Relaxed crystal structures

LiH6AsO6 (R3), relaxed in r2SCAN+rVV10:
{"group": "R3", "cell": {"a": 5.141, "c": 13.167}, "sites": [["Li", "3a", 0, 0, 0.5], ["As", "3a", 0, 0, 0.0147], ["O", "9b", 0.2868, -0.0169, 0.0924], ["O", "9b", 0.7157, 1.008, 0.933], ["H", "9b", 0.3296, 0.1219, 0.1493], ["H", "9b", 0.5575, 0.9896, 0.9786]]}

MgH5AsO6 (P1), relaxed in r2SCAN+rVV10:
{"group": "P1", "cell": {"a": 5.303, "b": 5.353, "c": 5.106, "alpha": 58.7, "beta": 57.25, "gamma": 57.48}, "sites": [["Mg", "1a", 0.495, 0.495, 0.495], ["As", "1a", 0.0102, -0.0344, -0.0189], ["O", "1a", 0.3851, 0.7541, 0.0694], ["O", "1a", 0.106, 0.3412, 0.7389], ["O", "1a", 0.798, 0.096, 0.3416], ["O", "1a", 0.6163, 0.1857, 0.919], ["O", "1a", 0.9088, 0.6081, 0.2454], ["O", "1a", 0.1863, 0.8821, 0.6245], ["H", "1a", 0.4856, 0.9097, -0.0404], ["H", "1a", -0.033, 0.4634, 0.8882], ["H", "1a", 0.9578, 0.0039, 0.4497], ["H", "1a", 0.4465, 0.2264, 1.1215], ["H", "1a", 0.9776, 0.5132, 0.4339]]}

NaH6AsO6 (R3), relaxed in r2SCAN+rVV10:
{"group": "R3", "cell": {"a": 5.354, "c": 13.584}, "sites": [["Na", "3a", 0, 0, 0.492], ["As", "3a", 0, 0, -0.0052], ["O", "9b", 0.2866, 0.0034, 0.069], ["O", "9b", 0.7129, 0.9796, 0.9152], ["H", "9b", 0.3235, 0.1307, 0.1255], ["H", "9b", 0.5626, 0.9642, 0.9594]]}

AlH3AsO3(OH)3 (R3), relaxed in r2SCAN+rVV10:
{"group": "R3", "cell": {"a": 5.213, "c": 13.7}, "sites": [["As", "3a", 0, 0, 0.485], ["Al", "3a", 0, 0, -0.0084], ["O", "9b", 0.2886, 0.968, 0.0801], ["O", "9b", 0.6915, 0.9537, 0.9135], ["H", "9b", 0.3253, 0.1029, 0.1365], ["H", "9b", 0.516, 0.9301, 0.9456]]}

LiH6AsO6 (P3), relaxed in r2SCAN+rVV10:
{"group": "P3", "cell": {"a": 5.066, "c": 4.445}, "sites": [["As", "1a", 0, 0, 0], ["Li", "1c", "2/3", "1/3", 0.4668], ["O", "3d", 0.301, -0.0013, 0.2309], ["O", "3d", 0.7093, 0.0113, 0.764], ["H", "3d", 0.1999, 0.8614, 0.4007], ["H", "3d", 0.5445, 0.972, 0.9035]]}

LiH6AsO6 (P31c), relaxed in r2SCAN+rVV10:
{"group": "P31c", "cell": {"a": 5.132, "c": 8.751}, "sites": [["As", "2b", "1/3", "2/3", 0.25], ["Li", "2a", 0, 0, 0.476], ["O", "6c", 0.6305, 0.6672, 0.3659], ["O", "6c", 0.0538, 0.6852, 0.1269], ["H", "6c", 0.5325, 0.5309, 0.4524], ["H", "6c", 0.8846, 0.6419, 0.1937]]}

LiH6AsO6 (P31c), relaxed in r2SCAN+rVV10:
{"group": "P31c", "cell": {"a": 5.061, "c": 8.915}, "sites": [["As", "2a", 0, 0, 0], ["Li", "2b", "2/3", "1/3", 0.2346], ["O", "6c", 0.3055, 0.0083, 0.1158], ["O", "6c", 0.7052, 1.0035, 0.8826], ["H", "6c", 0.2072, 0.8659, 0.1989], ["H", "6c", 0.5633, 1.0142, 0.9534]]}

LiH6AsO6 (P3), relaxed in PBEsol:
{"group": "P3", "cell": {"a": 5.104, "c": 4.41}, "sites": [["As", "1a", 0, 0, 0], ["Li", "1c", "2/3", "1/3", 0.4638], ["O", "3d", 0.3002, -0.0033, 0.2318], ["O", "3d", 0.7078, 0.0089, 0.761], ["H", "3d", 0.197, 0.8615, 0.408], ["H", "3d", 0.5432, 0.9678, 0.9066]]}

LiH6AsO6 (P31c), relaxed in PBEsol:
{"group": "P31c", "cell": {"a": 5.183, "c": 8.666}, "sites": [["As", "2b", "1/3", "2/3", 0.25], ["Li", "2a", 0, 0, 0.4733], ["O", "6c", 0.6292, 0.666, 0.3663], ["O", "6c", 0.053, 0.6823, 0.1245], ["H", "6c", 0.5297, 0.5308, 0.4562], ["H", "6c", 0.8847, 0.638, 0.1945]]}

LiH6AsO6 (P21), relaxed in r2SCAN+rVV10:
{"group": "P2_1", "cell": {"a": 4.44, "b": 8.776, "c": 5.073, "beta": 91.05}, "sites": [["Li", "2a", 0.0118, 0, 0.2374], ["H", "2a", 0.0812, 0.2356, 0.0118], ["H", "2a", 0.098, 0.9959, 0.7127], ["H", "2a", 0.1097, 0.2631, 0.5223], ["H", "2a", 0.3978, 0.5638, 0.0592], ["H", "2a", 0.4093, 0.6127, 0.5137], ["H", "2a", 0.4161, 0.8163, 0.195], ["As", "2a", 0.4969, 0.3297, 0.2473], ["O", "2a", 0.2551, 0.1848, 0.0957], ["O", "2a", 0.2578, 0.4822, 0.1011], ["O", "2a", 0.2666, 0.9747, 0.596], ["O", "2a", 0.2704, 0.6745, 0.6156], ["O", "2a", 0.2697, 0.8323, 0.0503], ["O", "2a", 0.279, 0.3327, 0.5506]]}

LiH6AsO6 (P21), relaxed in r2SCAN+rVV10:
{"group": "P2_1", "cell": {"a": 5.14, "b": 5.204, "c": 7.372, "beta": 90.26}, "sites": [["As", "2a", 0.7518, 0.5, 0.2506], ["Li", "2a", 0.7513, 0.5024, 0.7509], ["O", "2a", 0.8771, 0.4563, 0.0203], ["O", "2a", 0.6239, 0.5334, 0.4808], ["O", "2a", 0.8934, 0.1911, 0.3163], ["O", "2a", 0.6138, 0.8071, 0.184], ["O", "2a", 0.0598, 0.6592, 0.3187], ["O", "2a", 0.4437, 0.3457, 0.1848], ["H", "2a", 0.9574, 0.2863, 0.0126], ["H", "2a", 0.5394, 0.7015, 0.4874], ["H", "2a", 0.9103, 0.1822, 0.4505], ["H", "2a", 0.7259, 0.9474, 0.2321], ["H", "2a", 0.1982, 0.5431, 0.2745], ["H", "2a", 0.4323, 0.344, 0.0511]]}

LiH6AsO6 (Pc), relaxed in r2SCAN+rVV10:
{"group": "Pn", "cell": {"a": 5.133, "b": 5.208, "c": 7.375, "beta": 90.32}, "sites": [["As", "2a", 0.75, 0.2529, 0.25], ["Li", "2a", 0.7555, 0.2541, 0.7448], ["O", "2a", 0.878, 0.2102, 0.0221], ["O", "2a", 0.6247, 0.2878, 0.4823], ["O", "2a", 0.8887, 0.943, 0.3138], ["O", "2a", 0.6103, 0.5596, 0.182], ["O", "2a", 0.0581, 0.4127, 0.3149], ["O", "2a", 0.4417, 0.0993, 0.1805], ["H", "2a", 0.958, 0.0401, 0.0146], ["H", "2a", 0.541, 0.4561, 0.489], ["H", "2a", 0.9058, 0.9298, 0.4475], ["H", "2a", 0.7237, 0.6989, 0.2305], ["H", "2a", 0.0697, 0.414, 0.4487], ["H", "2a", 0.3025, 0.2132, 0.2263]]}

LiH6AsO6 (P1), relaxed in r2SCAN+rVV10:
{"group": "P1", "cell": {"a": 5.121, "b": 5.225, "c": 7.386, "alpha": 90.14, "beta": 90.18, "gamma": 90.02}, "sites": [["As", "1a", 0.75, 0.253, 0.25], ["As", "1a", 0.2544, 0.743, 0.7493], ["Li", "1a", 0.7587, 0.2623, 0.7452], ["Li", "1a", 0.2531, 0.7535, 0.2427], ["O", "1a", 0.8804, 0.2149, 0.0222], ["O", "1a", 0.388, 0.7828, 0.5227], ["O", "1a", 0.6211, 0.2836, 0.4815], ["O", "1a", 0.1254, 0.7158, 0.9811], ["O", "1a", 0.8949, 0.9412, 0.307], ["O", "1a", 0.3944, 0.0537, 0.81], ["O", "1a", 0.6092, 0.5594, 0.1843], ["O", "1a", 0.1073, 0.4354, 0.6873], ["O", "1a", 0.0528, 0.4146, 0.3193], ["O", "1a", 0.5611, 0.5853, 0.8171], ["O", "1a", 0.4413, 0.1012, 0.179], ["O", "1a", 0.9517, 0.8991, 0.6751], ["H", "1a", 0.961, 0.0456, 0.0136], ["H", "1a", 0.4893, 0.6266, 0.5015], ["H", "1a", 0.5141, 0.1301, 0.4983], ["H", "1a", 0.0402, 0.5487, 0.9882], ["H", "1a", 0.9085, 0.9272, 0.4403], ["H", "1a", 0.4093, 0.069, 0.9432], ["H", "1a", 0.7267, 0.6984, 0.2283], ["H", "1a", 0.2223, 0.2964, 0.7333], ["H", "1a", 0.0673, 0.4124, 0.4528], ["H", "1a", 0.5706, 0.5855, 0.9507], ["H", "1a", 0.3024, 0.2166, 0.2228], ["H", "1a", 0.8096, 0.7908, 0.7222]]}
